Relaxed structures from a DFT study of a stack of SiO2 on the polar faces of GaN

They can include metastable forms and reference structures, such as a clean host or a free molecule. Learned potentials proposed many of the starting structures, and made any amorphous part.

A periodic cell (Ga79H6N75O73Si33), relaxed in r2SCAN:
266
Lattice="11.4786 0 0 -0.4415 11.4701 0 0.483 -0.349 25.1699" pbc="T T T"
N 2.298 8.858 0.434
N 8.454 7.211 0.51
N 4.589 11.123 0.603
N 9.376 4.191 0.7
N 6.244 4.89 0.745
N 3.217 5.742 0.716
N 0.113 6.49 0.715
N 5.406 8.02 0.687
N 1.883 0.471 0.845
N 1.004 3.477 0.848
N 10.704 9.572 0.825
N 7.716 10.363 0.843
N 10.309 1.197 0.906
N 7.192 1.934 0.897
N 4.104 2.731 0.966
Ga 4.067 9.356 1.218
Ga 8.009 5.441 1.268
Ga 1.875 7.072 1.265
Ga 10.248 7.744 1.254
Ga 7.193 8.557 1.325
Ga 1.024 10.098 1.317
Ga 6.753 0.122 1.386
Ga 3.713 0.891 1.351
Ga 8.971 2.44 1.437
Ga 2.757 4.005 1.437
Ga 11.117 4.748 1.362
Ga 4.992 6.211 1.372
Ga 0.558 1.712 1.5
Ga 5.874 3.195 1.525
Ga 9.449 10.897 1.494
N 1.892 7.053 3.248
N 10.244 7.782 3.244
N 4.085 9.324 3.219
N 6.746 0.127 3.346
N 3.672 0.896 3.331
N 11.14 4.73 3.319
N 8.053 5.502 3.257
N 4.98 6.262 3.313
N 7.184 8.542 3.278
N 1.015 10.077 3.279
N 0.577 1.684 3.42
N 8.945 2.443 3.389
N 5.862 3.197 3.438
N 2.76 3.984 3.369
N 9.412 10.851 3.417
Ga 3.21 5.777 3.948
Ga 0.113 6.529 3.904
Ga 8.501 7.267 3.937
Ga 5.407 8.056 3.922
Ga 2.342 8.822 3.93
Ga 10.736 9.546 3.947
Ga 1.906 0.382 3.966
Ga 10.282 1.176 4.026
Ga 7.184 1.906 4.011
Ga 4.077 2.685 4.003
Ga 0.993 3.48 3.998
Ga 9.369 4.246 3.964
Ga 6.309 5.003 3.981
Ga 7.629 10.321 3.972
Ga 4.537 11.085 3.96
N 1.89 0.382 5.92
N 7.169 1.916 5.947
N 0.992 3.464 5.929
N 9.366 4.246 5.915
N 6.299 5.004 5.929
N 3.224 5.765 5.894
N 0.122 6.524 5.877
N 8.5 7.278 5.901
N 5.42 8.052 5.895
N 2.345 8.83 5.893
N 10.743 9.558 5.901
N 7.63 10.324 5.928
N 4.54 11.091 5.925
N 10.281 1.164 5.972
N 4.072 2.695 5.953
Ga 8.934 2.453 6.54
Ga 11.143 4.733 6.532
Ga 1.902 7.04 6.505
Ga 10.265 7.792 6.537
Ga 9.41 10.82 6.547
Ga 6.75 0.129 6.57
Ga 3.647 0.894 6.557
Ga 0.59 1.673 6.567
Ga 5.853 3.217 6.557
Ga 2.745 3.996 6.557
Ga 8.049 5.51 6.593
Ga 4.979 6.273 6.572
Ga 7.183 8.548 6.571
Ga 4.107 9.312 6.573
Ga 1.011 10.082 6.576
N 1.926 7.043 8.433
N 6.761 0.134 8.528
N 3.64 0.898 8.51
N 0.604 1.665 8.525
N 8.918 2.45 8.467
N 5.841 3.225 8.505
N 2.715 4.008 8.498
N 11.137 4.712 8.476
N 4.985 6.27 8.537
N 10.259 7.795 8.492
N 7.194 8.553 8.537
N 4.124 9.312 8.548
N 9.431 10.807 8.498
N 8.029 5.506 8.558
N 1.013 10.088 8.554
Ga 10.265 1.17 9.019
Ga 0.157 6.518 9.001
Ga 7.161 1.944 9.134
Ga 4.046 2.725 9.066
Ga 9.369 4.217 9.132
Ga 2.332 8.792 9.145
Ga 4.542 11.128 9.129
Ga 1.904 0.393 9.23
Ga 0.973 3.456 9.188
Ga 6.261 4.981 9.241
Ga 3.211 5.769 9.18
Ga 8.508 7.28 9.201
Ga 5.457 8.024 9.209
Ga 10.744 9.54 9.209
Ga 7.671 10.337 9.171
N 10.23 1.181 10.896
N 0.223 6.519 10.866
N 3.984 2.756 10.951
N 7.122 1.953 11.084
N 9.354 4.202 11.071
N 3.224 5.763 11.104
N 2.371 8.795 11.094
N 7.738 10.363 11.12
N 4.532 11.147 11.114
N 0.898 3.427 11.212
N 8.507 7.266 11.179
N 5.483 8.048 11.231
N 1.926 0.403 11.288
N 6.213 4.952 11.254
N 10.789 9.483 11.252
Ga 4.125 9.337 11.487
Ga 11.103 4.84 11.605
Ga 6.797 0.156 11.705
Ga 3.745 1.045 11.744
Ga 0.431 1.57 11.709
Ga 8.919 2.413 11.67
Ga 5.717 3.116 11.729
Ga 10.348 7.591 11.672
Ga 9.535 10.904 11.682
Ga 2.716 3.996 11.796
Ga 8.014 5.446 11.771
Ga 1.891 6.996 11.789
Ga 7.269 8.614 11.892
Ga 1.093 10.031 11.921
Ga 4.912 6.263 11.96
O 10.63 6.04 13.056
O 10.962 0.327 13.189
O 4.882 2.041 13.209
H 2.729 3.936 13.321
H 1.676 6.931 13.297
O 6.649 -0.161 13.448
O 8.938 1.989 13.434
O 8.179 5.305 13.562
O 7.406 8.936 13.686
O 1.471 9.773 13.667
O 4.806 6.368 13.787
Si 9.603 5.578 14.243
Si 9.826 0.928 14.257
Si 7.077 10.356 14.407
Si 4.963 2.425 14.812
O 8.504 11.118 14.751
O 6.063 3.638 14.868
O 3.175 8.082 14.9
Si 2.393 9.498 14.945
O 10.137 4.247 14.963
O 3.552 10.648 14.959
Si 3.938 6.672 15.117
O 3.514 2.914 15.335
O 2.821 5.489 15.321
O 9.628 6.829 15.272
O 10.584 1.679 15.47
O 5.439 1.202 15.746
O 0.982 3.505 15.676
O 6.107 10.239 15.715
Si 10.895 3.206 15.934
Si 2.494 4.025 15.929
O 7.376 5.842 16.03
Si 4.743 11.082 15.979
Si 6.782 4.314 16.159
O 1.546 9.563 16.307
Si 8.525 6.947 16.436
O 4.793 6.788 16.531
O 7.907 3.294 16.7
O 8.192 8.525 16.652
O 10.507 9.874 16.854
O 5.626 4.442 17.295
O 10.355 3.355 17.472
O 2.621 4.111 17.515
Si 0.499 9.591 17.51
Si 9.027 9.653 17.485
O 4.234 10.803 17.488
O 8.115 10.977 17.676
Si 5.274 5.936 17.849
O 9.123 6.473 17.863
Si 8.823 3.205 18.045
O 0.524 8.165 18.302
O 0.917 10.793 18.534
O 6.606 6.433 18.68
O 8.576 1.821 18.825
Si 2.75 4.867 18.918
O 4.065 5.822 18.91
Si 4.88 -0.179 19.019
Si 8.013 0.318 18.988
O 9.378 9.196 19.008
O 6.423 0.274 19.141
O 8.358 4.365 19.087
Si 8.14 5.974 19.057
O 1.461 5.801 19.206
O 3.992 1.157 19.276
Si 0.993 7.301 19.595
O 2.913 3.659 19.959
O 4.032 10.046 20.004
Si 1.199 -0.137 20.063
O 2.269 8.05 20.242
O 1.645 1.405 20.28
Si 3.128 2.099 20.285
O 8.152 11.081 20.335
Si 9.434 10.104 20.358
O 8.601 6.625 20.453
O 10.7 11.1 20.484
O 11.234 7.137 20.65
Si 2.876 9.379 20.941
O 1.69 10.473 21.059
Si 9.771 7.366 21.297
O 9.479 8.952 21.477
O 3.961 2.188 21.665
O 5.349 0.033 22.33
O 3.25 8.932 22.466
Si 4.834 1.473 22.802
O 9.662 6.753 22.82
O 5.733 8.958 23.405
O 4.919 4.467 23.506
O 11.062 4.59 23.538
O 1.125 7.647 23.502
O 6.05 2.234 23.569
O 9.777 2.228 23.615
O 8.363 4.415 23.63
O 2.326 5.041 23.559
O 1.119 1.19 23.726
O 6.974 6.562 23.652
O 7.788 -0.247 23.8
O 4.276 6.909 23.798
O 8.321 8.635 23.829
Si 2.291 8.702 23.775
Ga 5.6 10.698 23.778
O 9.912 10.652 23.823
O 3.699 1.034 23.947
Ga 0.761 5.899 23.924
Si 8.529 7.049 23.938
O 1.641 10.2 23.87
Si 9.791 3.768 24.044
Ga 6.604 4.002 23.964
Ga 10.855 0.893 24.101
Si 3.775 5.381 24.089
Si 5.735 7.558 24.085
Si 8.445 10.17 24.241
Si 2.311 0.28 24.254
H 7.645 1.552 25.04
H 1.497 3.075 24.994
H 11.132 9.344 24.978
H 4.666 2.406 25.12

A periodic cell (Ga79H6N75O73Si33), relaxed in HSE06:
266
Lattice="11.4786 0 0 -0.4415 11.4701 0 0.483 -0.349 25.1699" pbc="T T T"
N 2.305 8.861 0.446
N 8.459 7.218 0.514
N 4.593 11.127 0.617
N 9.381 4.197 0.708
N 3.223 5.745 0.724
N 0.119 6.493 0.726
N 5.411 8.023 0.699
N 6.247 4.892 0.752
N 10.71 9.577 0.833
N 1.89 0.472 0.856
N 10.311 1.202 0.915
N 7.195 1.937 0.908
N 1.009 3.48 0.858
N 7.719 10.364 0.857
N 4.109 2.732 0.973
Ga 4.073 9.36 1.226
Ga 8.012 5.446 1.268
Ga 1.881 7.075 1.271
Ga 10.254 7.748 1.26
Ga 7.198 8.558 1.331
Ga 1.029 10.101 1.322
Ga 6.757 0.126 1.395
Ga 3.717 0.895 1.362
Ga 8.975 2.445 1.443
Ga 2.763 4.006 1.441
Ga 11.122 4.752 1.369
Ga 4.997 6.214 1.377
Ga 0.562 1.715 1.504
Ga 5.877 3.198 1.531
Ga 9.454 10.901 1.499
N 10.248 7.785 3.247
N 4.089 9.327 3.225
N 3.676 0.899 3.339
N 11.144 4.733 3.324
N 8.056 5.506 3.258
N 4.984 6.266 3.316
N 1.896 7.056 3.253
N 7.187 8.545 3.283
N 1.02 10.079 3.284
N 6.749 0.13 3.352
N 0.58 1.687 3.423
N 8.949 2.448 3.393
N 5.865 3.201 3.443
N 2.764 3.987 3.373
N 9.415 10.855 3.421
Ga 3.213 5.78 3.95
Ga 0.117 6.532 3.905
Ga 8.504 7.27 3.938
Ga 5.411 8.058 3.925
Ga 2.346 8.825 3.932
Ga 10.74 9.549 3.948
Ga 1.908 0.385 3.967
Ga 10.286 1.179 4.026
Ga 7.188 1.91 4.012
Ga 4.08 2.689 4.004
Ga 0.997 3.483 3.998
Ga 9.372 4.251 3.965
Ga 6.313 5.007 3.981
Ga 7.633 10.323 3.973
Ga 4.541 11.088 3.963
N 1.892 0.385 5.919
N 7.171 1.92 5.946
N 0.994 3.467 5.928
N 9.368 4.25 5.914
N 6.302 5.008 5.927
N 3.226 5.768 5.895
N 0.124 6.527 5.877
N 8.503 7.281 5.9
N 5.423 8.055 5.896
N 2.348 8.832 5.893
N 10.745 9.561 5.9
N 7.633 10.327 5.927
N 4.543 11.094 5.926
N 10.284 1.168 5.971
N 4.074 2.698 5.953
Ga 8.937 2.457 6.535
Ga 11.145 4.736 6.528
Ga 1.903 7.042 6.503
Ga 10.268 7.795 6.535
Ga 9.412 10.822 6.543
Ga 6.753 0.132 6.565
Ga 3.648 0.897 6.553
Ga 0.592 1.677 6.564
Ga 5.856 3.221 6.553
Ga 2.748 3.999 6.554
Ga 8.05 5.514 6.59
Ga 4.981 6.276 6.569
Ga 7.186 8.55 6.567
Ga 4.11 9.314 6.572
Ga 1.013 10.084 6.572
N 1.925 7.045 8.43
N 6.763 0.138 8.521
N 3.641 0.901 8.504
N 0.605 1.668 8.52
N 8.919 2.454 8.462
N 5.842 3.229 8.5
N 2.716 4.011 8.494
N 11.138 4.715 8.471
N 4.987 6.272 8.532
N 10.26 7.798 8.489
N 7.195 8.556 8.532
N 4.125 9.314 8.546
N 1.014 10.091 8.547
N 9.433 10.809 8.492
N 8.03 5.509 8.553
Ga 10.266 1.173 9.007
Ga 0.156 6.52 8.996
Ga 7.162 1.948 9.124
Ga 4.048 2.728 9.056
Ga 9.37 4.221 9.123
Ga 2.33 8.795 9.136
Ga 4.544 11.132 9.118
Ga 1.905 0.395 9.222
Ga 0.973 3.46 9.18
Ga 6.262 4.985 9.236
Ga 3.212 5.772 9.172
Ga 8.509 7.283 9.194
Ga 5.459 8.024 9.201
Ga 10.746 9.543 9.202
Ga 7.672 10.34 9.161
N 10.231 1.184 10.883
N 3.985 2.759 10.94
N 0.218 6.521 10.861
N 7.122 1.956 11.071
N 9.353 4.206 11.061
N 3.224 5.766 11.095
N 2.371 8.801 11.084
N 7.739 10.369 11.107
N 4.532 11.151 11.101
N 0.894 3.43 11.201
N 6.213 4.956 11.249
N 8.506 7.271 11.171
N 5.482 8.052 11.219
N 10.789 9.486 11.242
N 1.927 0.406 11.278
Ga 4.126 9.341 11.46
Ga 11.1 4.843 11.597
Ga 6.797 0.16 11.689
Ga 3.745 1.048 11.725
Ga 0.432 1.573 11.689
Ga 8.92 2.415 11.652
Ga 5.716 3.119 11.715
Ga 10.345 7.596 11.66
Ga 9.537 10.908 11.667
Ga 2.713 3.998 11.78
Ga 8.017 5.449 11.764
Ga 1.89 7 11.774
Ga 7.268 8.622 11.877
Ga 1.094 10.033 11.915
Ga 4.91 6.268 11.954
O 10.623 6.041 13.05
O 10.958 0.333 13.169
O 4.874 2.056 13.199
H 2.722 3.93 13.309
H 1.67 6.939 13.287
O 6.645 -0.15 13.43
O 8.949 1.997 13.415
O 8.185 5.304 13.553
O 7.397 8.955 13.667
O 1.481 9.767 13.659
O 4.783 6.383 13.779
Si 9.827 0.933 14.237
Si 9.602 5.577 14.239
Si 7.072 10.372 14.388
O 8.499 11.13 14.727
Si 4.949 2.422 14.804
O 6.052 3.628 14.883
O 3.146 8.064 14.925
Si 2.38 9.485 14.95
O 10.141 4.252 14.964
O 3.547 10.622 14.974
Si 3.923 6.662 15.117
O 3.5 2.909 15.326
O 2.812 5.475 15.31
O 9.614 6.82 15.275
O 10.584 1.681 15.451
O 5.412 1.193 15.731
O 0.975 3.498 15.685
O 6.109 10.252 15.698
Si 10.888 3.201 15.931
Si 2.485 4.018 15.925
O 7.369 5.824 16.034
Si 4.739 11.075 15.977
Si 6.773 4.3 16.17
O 1.518 9.562 16.3
Si 8.515 6.928 16.441
O 4.782 6.761 16.53
O 7.899 3.282 16.709
O 8.183 8.503 16.67
O 10.49 9.851 16.86
O 5.624 4.428 17.308
O 10.344 3.335 17.467
O 2.62 4.114 17.509
Si 0.484 9.578 17.51
Si 9.015 9.633 17.496
O 4.253 10.798 17.492
O 8.105 10.956 17.688
Si 5.269 5.92 17.851
O 9.112 6.448 17.864
Si 8.817 3.189 18.047
O 0.527 8.156 18.304
O 0.896 10.783 18.529
O 6.601 6.414 18.684
O 8.571 1.805 18.823
Si 2.747 4.855 18.917
O 4.062 5.807 18.914
Si 4.885 -0.194 19.025
Si 8.012 0.303 18.996
O 9.376 9.188 19.015
O 8.357 4.347 19.093
Si 8.133 5.954 19.059
O 6.425 0.257 19.162
O 1.459 5.789 19.209
O 3.997 1.14 19.282
Si 0.99 7.287 19.595
O 2.907 3.639 19.946
O 4.028 10.032 20.004
Si 1.195 -0.152 20.057
O 2.267 8.031 20.243
O 1.651 1.384 20.278
Si 3.13 2.083 20.282
O 8.158 11.075 20.341
O 8.6 6.611 20.449
Si 9.435 10.096 20.361
O 10.7 11.088 20.489
O 11.228 7.127 20.648
Si 2.871 9.36 20.937
O 1.683 10.448 21.044
Si 9.765 7.356 21.292
O 9.477 8.941 21.474
O 3.959 2.183 21.663
O 5.353 0.046 22.352
O 3.245 8.922 22.462
Si 4.829 1.483 22.808
O 9.647 6.757 22.817
O 5.728 8.966 23.426
O 4.933 4.501 23.504
O 1.136 7.65 23.525
O 9.794 2.242 23.624
O 6.034 2.255 23.574
O 8.367 4.42 23.647
O 11.06 4.608 23.553
O 2.338 5.048 23.57
O 1.122 1.182 23.747
O 6.974 6.573 23.665
O 7.789 -0.243 23.826
O 4.274 6.925 23.82
O 8.319 8.643 23.839
Si 2.305 8.701 23.785
Ga 5.604 10.706 23.793
O 9.908 10.657 23.845
Ga 0.775 5.902 23.936
Si 8.528 7.058 23.944
O 1.668 10.203 23.88
O 3.697 1.047 23.954
Ga 6.606 4.013 23.969
Ga 10.856 0.898 24.11
Si 9.796 3.779 24.054
Si 3.784 5.394 24.098
Si 5.738 7.566 24.1
Si 2.319 0.281 24.268
Si 8.445 10.173 24.26
H 1.501 3.075 25.006
H 11.136 9.349 24.989
H 7.65 1.552 25.054
H 4.671 2.398 25.129
